Relaxed structures: Pm-3m HfIr3(110) on P42/mnm Bi2MgO6(110)

3 cells of HfIr3(110) on 1 of Bi2MgO6(110), with [1-11] along [1-10]; the film is strained by +1.5% and +0.4% in the plane and −0.3% along its normal. The learned potential PET-MAD placed the film on the substrate, for up to three pairs of terminations. DFT then relaxed up to 6 Å on each side of the interface, with the rest of the substrate held and the rest of the film rigid, and the same atoms of each slab alone.

The interface (28 Bi, 15 Hf, 45 Ir, 14 Mg and 84 O atoms), relaxed in r2SCAN+rVV10:
186
Lattice="6.825 0 0 0 9.7636 0 0 0 50.4" pbc="T T F"
O 3.411 0 6.658
O 3.395 3.241 6.763
O 3.41 6.523 6.759
O 1.311 4.885 7.829
O 5.515 4.88 7.835
O 1.261 1.596 7.947
Bi 3.416 1.639 7.942
O 5.57 1.603 7.923
Mg 3.411 4.882 7.94
Bi 3.414 8.125 7.941
O 1.259 8.166 7.942
O 5.568 8.167 7.937
Mg 0 0.001 8.216
Bi 0.006 3.227 8.192
Bi 6.824 6.538 8.189
O 3.42 9.762 9.341
O 3.411 3.244 9.396
O 3.414 6.515 9.395
O 6.821 0 10.194
O 6.822 3.287 10.218
O 6.823 6.475 10.216
O 2.086 1.603 11.496
O 4.739 1.604 11.497
Bi 3.412 3.255 11.49
O 2.055 4.881 11.516
O 4.766 4.881 11.518
Bi 3.41 6.508 11.489
O 2.085 8.159 11.498
O 4.739 8.157 11.5
Mg 3.412 9.762 11.458
Bi 0 1.624 11.559
Mg 6.822 4.881 11.558
Bi 0 8.14 11.559
O 0 3.273 12.822
O 0 6.491 12.822
O 0 0 12.862
O 3.413 0 13.574
O 3.413 3.273 13.614
O 3.413 6.491 13.614
Mg 0 0 14.924
O 1.311 1.609 14.924
Bi 3.413 1.628 14.924
O 5.514 1.609 14.924
Bi 0 3.253 14.924
O 1.35 4.882 14.924
Mg 3.413 4.882 14.924
O 5.475 4.882 14.924
Bi 0 6.51 14.924
Bi 3.413 8.135 14.924
O 1.311 8.155 14.924
O 5.514 8.155 14.924
O 3.413 3.273 16.235
O 3.413 6.491 16.235
O 3.413 0 16.274
O 0 0 16.986
O 0 3.273 17.026
O 0 6.491 17.026
Mg 3.413 0 18.336
Bi 0 1.628 18.336
O 2.102 1.609 18.336
O 4.723 1.609 18.336
Bi 3.413 3.253 18.336
Mg 0 4.882 18.336
O 2.062 4.882 18.336
O 4.763 4.882 18.336
Bi 3.413 6.51 18.336
Bi 0 8.135 18.336
O 2.102 8.155 18.336
O 4.723 8.155 18.336
O 0 3.273 19.647
O 0 6.491 19.647
O 0 0 19.687
O 3.413 0 20.399
O 3.413 3.273 20.438
O 3.413 6.491 20.438
Mg 0 0 21.749
O 1.311 1.609 21.749
Bi 3.413 1.628 21.749
O 5.514 1.609 21.749
Bi 0 3.253 21.749
O 1.35 4.882 21.749
Mg 3.413 4.882 21.749
O 5.475 4.882 21.749
Bi 0 6.51 21.749
Bi 3.413 8.135 21.749
O 1.311 8.155 21.749
O 5.514 8.155 21.749
O 3.413 0 23.099
O 3.413 3.273 23.06
O 3.413 6.491 23.06
O 0 0 23.811
O 0 3.273 23.851
O 0 6.491 23.851
Mg 0.039 4.881 25.007
O 4.734 1.548 25.128
Bi 6.802 1.636 25.128
Bi 3.461 3.199 25.128
Bi 3.321 6.479 25.147
Mg 3.377 0.027 25.168
O 4.805 4.878 25.222
Bi 6.79 8.124 25.219
O 2.038 4.786 25.292
O 2.055 1.645 25.405
O 2.081 8.175 25.359
O 4.648 8.169 25.509
O 6.674 3.363 26.52
O 0.02 0.113 26.673
O 6.767 6.455 26.66
O 3.793 3.273 27.317
Mg 5.086 4.835 27.279
O 3.533 6.151 27.252
O 3.41 0.348 27.352
Mg 1.488 0.38 28.038
Bi 1.253 3.779 28.076
Bi 3.974 8.127 28.066
O 1.944 8.27 28.507
Bi 4.578 1.755 28.619
O 6.429 4.896 28.779
Bi 0.276 6.961 28.819
O 0.515 1.96 28.993
O 2.775 1.448 29.939
O 2.044 5.801 29.985
O 4.54 9.321 30.033
O 4.371 3.698 30.206
O 0.447 9.51 30.731
O 4.942 6.538 30.767
Hf 1.031 1.667 30.999
Hf 3.486 5.162 31.225
Hf 5.662 8.382 31.42
Ir 3.356 0.219 31.532
Ir 5.749 3.322 31.591
Ir 1.14 6.712 31.614
Ir 1.042 4.249 32.745
Ir 5.639 5.997 32.845
Ir 1.078 9.176 32.846
Ir 5.563 1.115 32.891
Ir 3.293 2.623 32.851
Ir 3.332 7.63 32.923
Ir 1.03 1.875 34.136
Ir 3.329 5.103 34.129
Ir 5.611 8.409 34.193
Hf 3.326 0.245 34.276
Hf 5.592 3.537 34.261
Hf 1.07 6.731 34.284
Ir 5.636 1.046 35.598
Ir 3.337 2.693 35.579
Ir 1.072 4.302 35.585
Ir 5.616 5.937 35.568
Ir 3.345 7.551 35.609
Ir 1.067 9.188 35.571
Ir 3.337 0.242 36.973
Hf 1.062 1.869 36.973
Ir 5.612 3.497 36.973
Hf 3.337 5.123 36.973
Ir 1.062 6.751 36.973
Hf 5.612 8.378 36.973
Ir 5.612 1.056 38.357
Ir 3.337 2.682 38.358
Ir 1.062 4.311 38.357
Ir 5.612 5.936 38.358
Ir 3.337 7.565 38.357
Ir 1.062 9.191 38.358
Hf 3.335 0.244 39.747
Ir 1.062 1.869 39.735
Hf 5.61 3.499 39.747
Ir 3.337 5.124 39.735
Hf 1.06 6.753 39.747
Ir 5.612 8.378 39.735
Ir 5.619 1.046 41.118
Ir 3.328 2.693 41.119
Ir 1.069 4.3 41.118
Ir 5.603 5.947 41.119
Ir 3.344 7.555 41.118
Ir 1.053 9.202 41.119
Hf 1.06 1.874 42.504
Hf 3.335 5.128 42.504
Hf 5.61 8.383 42.504
Ir 3.337 0.245 42.565
Ir 5.612 3.5 42.565
Ir 1.062 6.754 42.565
Ir 5.607 1.061 43.747
Ir 3.347 2.674 43.746
Ir 1.057 4.315 43.747
Ir 5.622 5.929 43.746
Ir 3.332 7.57 43.747
Ir 1.072 9.183 43.746

The slab of P42/mnm Bi2MgO6(110) alone (28 Bi, 14 Mg and 84 O atoms), relaxed in r2SCAN+rVV10:
126
Lattice="6.825 0 0 0 9.7636 0 0 0 38.4" pbc="T T F"
O 3.411 0 7.522
O 3.395 3.241 7.627
O 3.41 6.523 7.623
O 1.311 4.885 8.693
O 5.515 4.88 8.699
O 1.261 1.596 8.811
Bi 3.416 1.639 8.806
O 5.57 1.603 8.787
Mg 3.411 4.882 8.804
Bi 3.414 8.125 8.805
O 1.259 8.166 8.806
O 5.568 8.167 8.801
Mg 0 0.001 9.08
Bi 0.006 3.227 9.056
Bi 6.824 6.538 9.053
O 3.42 9.762 10.205
O 3.411 3.244 10.26
O 3.414 6.515 10.258
O 6.821 0 11.058
O 6.822 3.287 11.082
O 6.823 6.475 11.08
Mg 3.412 9.762 12.322
Bi 0 1.624 12.423
O 2.086 1.603 12.36
O 4.739 1.604 12.361
Bi 3.412 3.255 12.354
O 2.055 4.881 12.38
O 4.766 4.881 12.381
Mg 6.822 4.881 12.422
Bi 3.41 6.508 12.353
Bi 0 8.14 12.423
O 2.085 8.159 12.361
O 4.739 8.157 12.364
O 0 0 13.726
O 0 3.273 13.686
O 0 6.491 13.686
O 3.413 0 14.438
O 3.413 3.273 14.477
O 3.413 6.491 14.477
Mg 0 0 15.788
O 1.311 1.609 15.788
Bi 3.413 1.628 15.788
O 5.514 1.609 15.788
Bi 0 3.253 15.788
O 1.35 4.882 15.788
Mg 3.413 4.882 15.788
O 5.475 4.882 15.788
Bi 0 6.51 15.788
Bi 3.413 8.135 15.788
O 1.311 8.155 15.788
O 5.514 8.155 15.788
O 3.413 0 17.138
O 3.413 3.273 17.099
O 3.413 6.491 17.099
O 0 0 17.85
O 0 3.273 17.89
O 0 6.491 17.89
Mg 3.413 0 19.2
Bi 0 1.628 19.2
O 2.102 1.609 19.2
O 4.723 1.609 19.2
Bi 3.413 3.253 19.2
Mg 0 4.882 19.2
O 2.062 4.882 19.2
O 4.763 4.882 19.2
Bi 3.413 6.51 19.2
Bi 0 8.135 19.2
O 2.102 8.155 19.2
O 4.723 8.155 19.2
O 0 3.273 20.511
O 0 6.491 20.511
O 0 0 20.55
O 3.413 0 21.263
O 3.413 3.273 21.302
O 3.413 6.491 21.302
Mg 0 0 22.613
O 1.311 1.609 22.613
Bi 3.413 1.628 22.613
O 5.514 1.609 22.613
Bi 0 3.253 22.613
O 1.35 4.882 22.613
Mg 3.413 4.882 22.613
O 5.475 4.882 22.613
Bi 0 6.51 22.613
Bi 3.413 8.135 22.613
O 1.311 8.155 22.613
O 5.514 8.155 22.613
O 3.413 3.273 23.924
O 3.413 6.491 23.924
O 3.413 0 23.963
O 0 0 24.675
O 0 3.273 24.715
O 0 6.491 24.715
Bi 0.002 1.623 25.983
O 2.085 1.605 26.03
O 4.743 1.605 26.03
Mg 0.002 4.882 25.979
O 2.059 4.882 26.015
O 4.77 4.882 26.015
Bi 0.002 8.14 25.983
O 2.085 8.16 26.03
O 4.743 8.159 26.03
Mg 3.414 0 26.096
Bi 3.414 3.257 26.051
Bi 3.414 6.508 26.051
O 0.003 0 27.349
O 0.003 3.285 27.321
O 0.003 6.479 27.321
O 3.415 3.245 28.125
O 3.415 6.521 28.126
O 3.416 0.001 28.209
Mg 0.005 0.001 29.332
Bi 0.005 3.229 29.349
Bi 0.004 6.537 29.349
O 1.264 1.605 29.586
Bi 3.417 1.644 29.614
O 5.57 1.605 29.586
Mg 3.417 4.883 29.562
Bi 3.417 8.122 29.614
O 1.264 8.16 29.588
O 5.57 8.161 29.585
O 1.319 4.883 29.666
O 5.515 4.883 29.667
O 3.417 3.26 30.763
O 3.42 6.506 30.763
O 3.417 0.001 30.897

The strained slab of Pm-3m HfIr3(110) alone (15 Hf and 45 Ir atoms), relaxed in r2SCAN+rVV10:
60
Lattice="6.825 0 0 0 9.7636 0 0 0 25.6" pbc="T T F"
Hf 1.049 1.863 6.712
Hf 3.324 5.117 6.712
Hf 5.599 8.372 6.712
Ir 3.324 0.235 6.753
Ir 5.599 3.49 6.753
Ir 1.049 6.744 6.753
Ir 5.592 1.05 7.919
Ir 3.331 2.675 7.919
Ir 1.042 4.304 7.919
Ir 5.606 5.929 7.92
Ir 3.317 7.559 7.919
Ir 1.057 9.184 7.919
Ir 1.05 1.862 9.329
Ir 3.325 5.117 9.329
Ir 5.6 8.371 9.329
Hf 3.325 0.236 9.397
Hf 5.6 3.49 9.397
Hf 1.05 6.745 9.397
Ir 5.602 1.046 10.747
Ir 3.323 2.679 10.746
Ir 1.052 4.3 10.747
Ir 5.598 5.934 10.746
Ir 3.327 7.555 10.747
Ir 1.048 9.188 10.746
Ir 3.325 0.236 12.125
Hf 1.05 1.863 12.125
Ir 5.6 3.49 12.125
Hf 3.325 5.117 12.125
Ir 1.05 6.745 12.125
Hf 5.6 8.372 12.125
Ir 5.6 1.05 13.508
Ir 3.325 2.675 13.509
Ir 1.05 4.304 13.508
Ir 5.6 5.93 13.509
Ir 3.325 7.559 13.508
Ir 1.05 9.184 13.509
Hf 3.323 0.238 14.898
Ir 1.05 1.863 14.886
Hf 5.598 3.493 14.898
Ir 3.325 5.117 14.886
Hf 1.048 6.747 14.898
Ir 5.6 8.372 14.886
Ir 5.607 1.039 16.269
Ir 3.316 2.687 16.27
Ir 1.057 4.294 16.269
Ir 5.591 5.941 16.27
Ir 3.332 7.548 16.269
Ir 1.041 9.196 16.27
Ir 3.325 0.239 17.717
Hf 1.048 1.867 17.656
Ir 5.6 3.493 17.717
Hf 3.323 5.122 17.656
Ir 1.05 6.748 17.717
Hf 5.598 8.377 17.656
Ir 5.595 1.054 18.899
Ir 3.335 2.668 18.897
Ir 1.045 4.309 18.899
Ir 5.61 5.922 18.897
Ir 3.32 7.564 18.899
Ir 1.06 9.177 18.897

The interface (28 Bi, 15 Hf, 45 Ir, 14 Mg and 84 O atoms), relaxed in r2SCAN+rVV10:
186
Lattice="6.825 0 0 0 9.7636 0 0 0 50.4" pbc="T T F"
O 3.411 0 6.79
O 3.395 3.241 6.895
O 3.41 6.523 6.891
O 1.311 4.885 7.961
O 5.515 4.88 7.967
O 1.261 1.596 8.079
Bi 3.416 1.639 8.073
O 5.57 1.603 8.055
Mg 3.411 4.882 8.072
Bi 3.414 8.125 8.073
O 1.259 8.166 8.074
O 5.568 8.167 8.069
Mg 0 0.001 8.348
Bi 0.006 3.227 8.323
Bi 6.824 6.538 8.321
O 3.411 3.244 9.528
O 3.414 6.515 9.526
O 3.42 9.762 9.473
O 6.821 0 10.326
O 6.822 3.287 10.35
O 6.823 6.475 10.348
O 2.086 1.603 11.628
O 4.739 1.604 11.629
Bi 3.412 3.255 11.622
O 2.055 4.881 11.648
O 4.766 4.881 11.649
Bi 3.41 6.508 11.621
O 2.085 8.159 11.629
O 4.739 8.157 11.631
Mg 3.412 9.762 11.59
Bi 0 1.624 11.691
Mg 6.822 4.881 11.69
Bi 0 8.14 11.691
O 0 0 12.993
O 0 3.273 12.954
O 0 6.491 12.954
O 3.413 0 13.706
O 3.413 3.273 13.745
O 3.413 6.491 13.745
Mg 0 0 15.056
O 1.311 1.609 15.056
Bi 3.413 1.628 15.056
O 5.514 1.609 15.056
Bi 0 3.253 15.056
O 1.35 4.882 15.056
Mg 3.413 4.882 15.056
O 5.475 4.882 15.056
Bi 0 6.51 15.056
Bi 3.413 8.135 15.056
O 1.311 8.155 15.056
O 5.514 8.155 15.056
O 3.413 0 16.406
O 3.413 3.273 16.366
O 3.413 6.491 16.366
O 0 0 17.118
O 0 3.273 17.158
O 0 6.491 17.158
Mg 3.413 0 18.468
Bi 0 1.628 18.468
O 2.102 1.609 18.468
O 4.723 1.609 18.468
Bi 3.413 3.253 18.468
Mg 0 4.882 18.468
O 2.062 4.882 18.468
O 4.763 4.882 18.468
Bi 3.413 6.51 18.468
Bi 0 8.135 18.468
O 2.102 8.155 18.468
O 4.723 8.155 18.468
O 0 0 19.818
O 0 3.273 19.779
O 0 6.491 19.779
O 3.413 0 20.531
O 3.413 3.273 20.57
O 3.413 6.491 20.57
Mg 0 0 21.881
O 1.311 1.609 21.881
Bi 3.413 1.628 21.881
O 5.514 1.609 21.881
Bi 0 3.253 21.881
O 1.35 4.882 21.881
Mg 3.413 4.882 21.881
O 5.475 4.882 21.881
Bi 0 6.51 21.881
Bi 3.413 8.135 21.881
O 1.311 8.155 21.881
O 5.514 8.155 21.881
O 3.413 0 23.231
O 3.413 3.273 23.191
O 3.413 6.491 23.191
O 0 0 23.943
O 0 3.273 23.983
O 0 6.491 23.983
O 4.777 8.149 25.246
O 2.085 1.605 25.345
Bi 6.806 1.632 25.254
Bi 3.307 3.304 25.252
O 4.756 4.822 25.266
O 2.026 4.944 25.285
Mg 6.797 4.873 25.276
Bi 3.481 6.503 25.268
Bi 0.045 8.111 25.315
Mg 3.427 9.752 25.259
O 2.138 8.132 25.357
O 4.679 1.697 25.533
O 6.758 0.097 26.735
O 6.822 3.183 26.683
O 0.012 6.433 26.659
O 3.588 9.663 27.267
O 3.131 3.438 27.404
O 3.723 6.405 27.356
Bi 4.269 1.69 28.178
O 1.37 8.232 28.432
Bi 0.913 3.354 28.601
Bi 3.414 8.09 28.616
Mg 0.595 0.213 28.667
Mg 3.738 4.895 28.704
Bi 0.008 6.575 28.769
O 2.137 1.453 29.119
O 5.642 4.424 29.237
O 1.923 5.695 29.412
O 6.483 1.788 29.559
O 3.977 0.367 30.066
O 6.256 8.885 30.064
O 3.338 3.579 30.456
O 4.242 6.127 30.637
Ir 2.564 1.158 31.193
Ir 0.218 2.603 31.336
Ir 5.119 4.199 31.262
Ir 2.297 6.242 31.331
Ir 0.278 7.709 31.433
Ir 4.961 9.302 31.47
Hf 2.62 3.575 32.41
Hf 4.809 6.723 32.543
Ir 0.331 5.168 32.595
Ir 2.624 8.496 32.647
Hf 0.389 0.361 32.747
Ir 4.863 1.948 32.703
Ir 2.631 1.179 33.988
Ir 0.353 2.798 34.029
Ir 4.847 4.369 33.986
Ir 2.623 6.007 34.008
Ir 4.849 9.247 34.046
Ir 0.298 7.622 34.061
Ir 0.318 0.328 35.422
Hf 4.88 1.954 35.423
Ir 2.595 3.595 35.384
Hf 0.314 5.202 35.401
Ir 4.871 6.815 35.397
Hf 2.581 8.46 35.41
Ir 2.595 1.137 36.789
Ir 0.321 2.763 36.789
Ir 4.87 4.391 36.789
Ir 2.596 6.017 36.789
Ir 0.32 7.646 36.789
Ir 4.871 9.271 36.789
Hf 0.321 0.323 38.173
Ir 4.87 1.95 38.174
Hf 2.596 3.577 38.173
Ir 0.32 5.205 38.174
Hf 4.87 6.832 38.173
Ir 2.595 8.459 38.174
Ir 2.589 1.139 39.564
Ir 0.327 2.759 39.566
Ir 4.864 4.393 39.564
Ir 2.602 6.013 39.566
Ir 0.314 7.648 39.564
Ir 4.877 9.268 39.566
Hf 4.866 1.952 40.913
Hf 0.316 5.206 40.913
Hf 2.591 8.461 40.913
Ir 0.321 0.322 40.967
Ir 2.595 3.577 40.967
Ir 4.87 6.831 40.967
Ir 2.599 1.135 42.378
Ir 0.315 2.762 42.38
Ir 4.874 4.389 42.378
Ir 2.59 6.016 42.38
Ir 0.324 7.644 42.378
Ir 4.865 9.271 42.38
Hf 0.317 0.323 43.594
Ir 4.869 1.949 43.572
Hf 2.592 3.577 43.594
Ir 0.319 5.203 43.572
Hf 4.867 6.832 43.594
Ir 2.594 8.458 43.572

The strained slab of Pm-3m HfIr3(110) alone (15 Hf and 45 Ir atoms), relaxed in r2SCAN+rVV10:
60
Lattice="6.825 0 0 0 9.7636 0 0 0 25.6" pbc="T T F"
Ir 2.583 1.146 6.718
Ir 0.338 2.755 6.718
Ir 4.858 4.4 6.718
Ir 2.613 6.009 6.718
Ir 0.309 7.655 6.718
Ir 4.888 9.264 6.718
Hf 0.322 0.324 7.949
Ir 4.872 1.951 7.9
Hf 2.596 3.579 7.949
Ir 0.322 5.206 7.9
Hf 4.872 6.833 7.949
Ir 2.597 8.46 7.9
Ir 2.594 1.142 9.335
Ir 0.327 2.759 9.335
Ir 4.868 4.396 9.335
Ir 2.602 6.013 9.335
Ir 0.319 7.651 9.335
Ir 4.877 9.268 9.335
Ir 0.323 0.323 10.715
Hf 4.873 1.95 10.712
Ir 2.598 3.577 10.715
Hf 0.323 5.205 10.712
Ir 4.873 6.832 10.715
Hf 2.598 8.459 10.712
Ir 2.597 1.137 12.091
Ir 0.323 2.763 12.092
Ir 4.872 4.392 12.091
Ir 2.598 6.017 12.092
Ir 0.322 7.646 12.091
Ir 4.873 9.272 12.092
Hf 0.323 0.323 13.476
Ir 4.872 1.951 13.476
Hf 2.598 3.578 13.476
Ir 0.323 5.205 13.476
Hf 4.873 6.832 13.476
Ir 2.598 8.46 13.476
Ir 2.591 1.139 14.867
Ir 0.329 2.759 14.869
Ir 4.866 4.394 14.867
Ir 2.604 6.014 14.869
Ir 0.316 7.648 14.867
Ir 4.879 9.268 14.869
Hf 4.868 1.952 16.216
Hf 0.319 5.207 16.216
Hf 2.593 8.461 16.216
Ir 0.323 0.323 16.27
Ir 2.598 3.577 16.27
Ir 4.873 6.832 16.27
Ir 2.601 1.135 17.681
Ir 0.317 2.762 17.683
Ir 4.876 4.39 17.681
Ir 2.592 6.017 17.683
Ir 0.326 7.644 17.681
Ir 4.867 9.271 17.683
Hf 0.32 0.323 18.897
Ir 4.871 1.949 18.875
Hf 2.595 3.578 18.897
Ir 0.321 5.204 18.875
Hf 4.87 6.832 18.897
Ir 2.596 8.458 18.875
